Relaxed structures from a DFT study of Ti(NH2)Cl4 adsorbed on N/Ti-terminated TiN(100)

They can include metastable forms and reference structures, such as a clean host or a free molecule. Learned potentials proposed many of the starting structures, and made any amorphous part.

A slab (Cl4H2N49Ti49), relaxed in rev-vdW-DF2 with the first 48 atoms held:
104
Lattice="10.7848 0 0 -4.148 9.9552 0 0 0 25" pbc="T T F"
N 0.01 0 6
Ti 2.084 0.415 6
N 4.158 0.83 6
Ti 6.232 1.244 6
N 8.306 1.659 6
Ti -0.405 2.074 6
N 1.669 2.489 6
Ti 3.743 2.904 6
N 5.817 3.318 6
Ti 7.891 3.733 6
N -0.82 4.148 6
Ti 1.254 4.563 6
N 3.328 4.978 6
Ti 5.402 5.392 6
N 7.476 5.807 6
Ti -1.234 6.222 6
N 0.84 6.637 6
Ti 2.914 7.052 6
N 4.988 7.466 6
Ti 7.062 7.881 6
N -1.649 8.296 6
Ti 0.425 8.711 6
N 2.499 9.126 6
Ti 4.573 9.54 6
Ti 0.01 0 8.115
N 2.084 0.415 8.115
Ti 4.158 0.83 8.115
N 6.232 1.244 8.115
Ti 8.306 1.659 8.115
N -0.405 2.074 8.115
Ti 1.669 2.489 8.115
N 3.743 2.904 8.115
Ti 5.817 3.318 8.115
N 7.891 3.733 8.115
Ti -0.82 4.148 8.115
N 1.254 4.563 8.115
Ti 3.328 4.978 8.115
N 5.402 5.392 8.115
Ti 7.476 5.807 8.115
N -1.234 6.222 8.115
Ti 0.84 6.637 8.115
N 2.914 7.052 8.115
Ti 4.988 7.466 8.115
N 7.062 7.881 8.115
Ti -1.649 8.296 8.115
N 0.425 8.711 8.115
Ti 2.499 9.126 8.115
N 4.573 9.54 8.115
Ti 2.055 0.406 10.22
N 4.158 0.829 10.242
Ti 6.267 1.222 10.22
Ti -0.421 2.038 10.225
N 1.666 2.487 10.241
Ti 3.751 2.898 10.211
N 5.818 3.317 10.24
Ti 7.894 3.708 10.217
N -0.819 4.143 10.242
Ti 1.254 4.563 10.217
N 3.328 4.981 10.241
Ti 5.4 5.417 10.217
N 7.475 5.811 10.241
Ti -1.242 6.227 10.212
N 0.842 6.637 10.241
Ti 2.932 7.079 10.221
Ti 7.025 7.913 10.224
N -1.652 8.297 10.24
Ti 0.45 8.718 10.219
N 8.309 1.649 10.262
N 4.984 7.476 10.261
N 2.509 9.127 10.264
N -4.148 9.954 10.257
Ti 4.572 9.54 10.397
Ti 4.151 0.839 12.227
Ti 1.677 2.501 12.226
Ti 5.806 3.322 12.224
Ti -0.811 4.159 12.229
Ti 3.319 4.967 12.229
Ti 7.486 5.804 12.224
Ti 0.834 6.623 12.231
Ti -1.639 8.288 12.222
N 2.108 0.421 12.348
N 6.209 1.26 12.327
N -0.384 2.096 12.342
N 7.885 3.764 12.322
N 5.406 5.362 12.321
N 2.897 7.025 12.33
N 7.085 7.871 12.339
N 0.393 8.703 12.327
Ti 0.049 0.009 12.42
Ti 8.296 1.703 12.377
N 3.743 2.904 12.373
N 1.255 4.561 12.378
N -1.235 6.221 12.373
Ti 4.992 7.421 12.376
Ti 2.446 9.114 12.382
N 4.561 9.538 12.531
N -4.136 9.954 14.532
Ti 4.611 9.545 14.677
Cl 8.293 1.954 14.81
Cl 5.084 7.184 14.808
Cl 2.205 9.068 14.827
H 0.216 0.874 15.025
H -3.607 9.221 15.016
Cl 4.771 9.575 16.976

A slab (Cl4H2N49Ti49), relaxed in rev-vdW-DF2 with the first 48 atoms held:
104
Lattice="10.7848 0 0 -4.148 9.9552 0 0 0 25" pbc="T T F"
N 0.01 0 6
Ti 2.084 0.415 6
N 4.158 0.83 6
Ti 6.232 1.244 6
N 8.306 1.659 6
Ti -0.405 2.074 6
N 1.669 2.489 6
Ti 3.743 2.904 6
N 5.817 3.318 6
Ti 7.891 3.733 6
N -0.82 4.148 6
Ti 1.254 4.563 6
N 3.328 4.978 6
Ti 5.402 5.392 6
N 7.476 5.807 6
Ti -1.234 6.222 6
N 0.84 6.637 6
Ti 2.914 7.052 6
N 4.988 7.466 6
Ti 7.062 7.881 6
N -1.649 8.296 6
Ti 0.425 8.711 6
N 2.499 9.126 6
Ti 4.573 9.54 6
Ti 0.01 0 8.115
N 2.084 0.415 8.115
Ti 4.158 0.83 8.115
N 6.232 1.244 8.115
Ti 8.306 1.659 8.115
N -0.405 2.074 8.115
Ti 1.669 2.489 8.115
N 3.743 2.904 8.115
Ti 5.817 3.318 8.115
N 7.891 3.733 8.115
Ti -0.82 4.148 8.115
N 1.254 4.563 8.115
Ti 3.328 4.978 8.115
N 5.402 5.392 8.115
Ti 7.476 5.807 8.115
N -1.234 6.222 8.115
Ti 0.84 6.637 8.115
N 2.914 7.052 8.115
Ti 4.988 7.466 8.115
N 7.062 7.881 8.115
Ti -1.649 8.296 8.115
N 0.425 8.711 8.115
Ti 2.499 9.126 8.115
N 4.573 9.54 8.115
N 0.008 0.002 10.242
Ti 2.076 0.418 10.213
N 4.161 0.83 10.24
Ti 6.252 1.27 10.222
Ti -0.44 2.094 10.22
N 1.667 2.488 10.239
Ti 3.766 2.91 10.215
Ti 1.231 4.556 10.215
N 3.331 4.978 10.239
Ti 5.437 5.372 10.22
Ti -1.255 6.196 10.222
N 0.837 6.637 10.24
Ti 2.922 7.048 10.213
N 4.989 7.465 10.242
Ti 7.064 7.857 10.221
N -1.649 8.292 10.242
Ti 0.425 8.711 10.219
N 2.499 9.13 10.242
Ti 4.571 9.565 10.221
N 8.303 1.669 10.269
N 5.827 3.319 10.258
N -0.83 4.147 10.258
N 7.479 5.798 10.269
Ti 7.891 3.733 10.382
Ti 0.016 -0.001 12.227
Ti 4.153 0.817 12.229
Ti 1.677 2.48 12.223
Ti 3.32 4.986 12.223
Ti 0.845 6.649 12.229
Ti 4.981 7.467 12.227
Ti -1.644 8.304 12.231
Ti 2.493 9.118 12.231
N 6.216 1.221 12.331
N -0.385 2.06 12.328
N 3.713 2.896 12.321
N 1.284 4.57 12.321
N 5.383 5.406 12.328
N -1.219 6.246 12.331
N 7.057 7.908 12.332
N 4.577 9.514 12.331
N 2.083 0.414 12.375
Ti 8.309 1.638 12.389
Ti 5.763 3.307 12.355
Ti -0.766 4.159 12.355
Ti 7.473 5.828 12.389
N 2.914 7.052 12.375
N 0.425 8.711 12.379
N 7.891 3.733 12.537
Cl 5.507 3.256 14.792
Ti 7.891 3.732 14.814
Cl -0.51 4.208 14.792
Cl 8.363 1.373 14.871
Cl 7.419 6.091 14.871
N 7.891 3.732 16.721
H 8.088 2.917 17.303
H 7.696 4.546 17.305
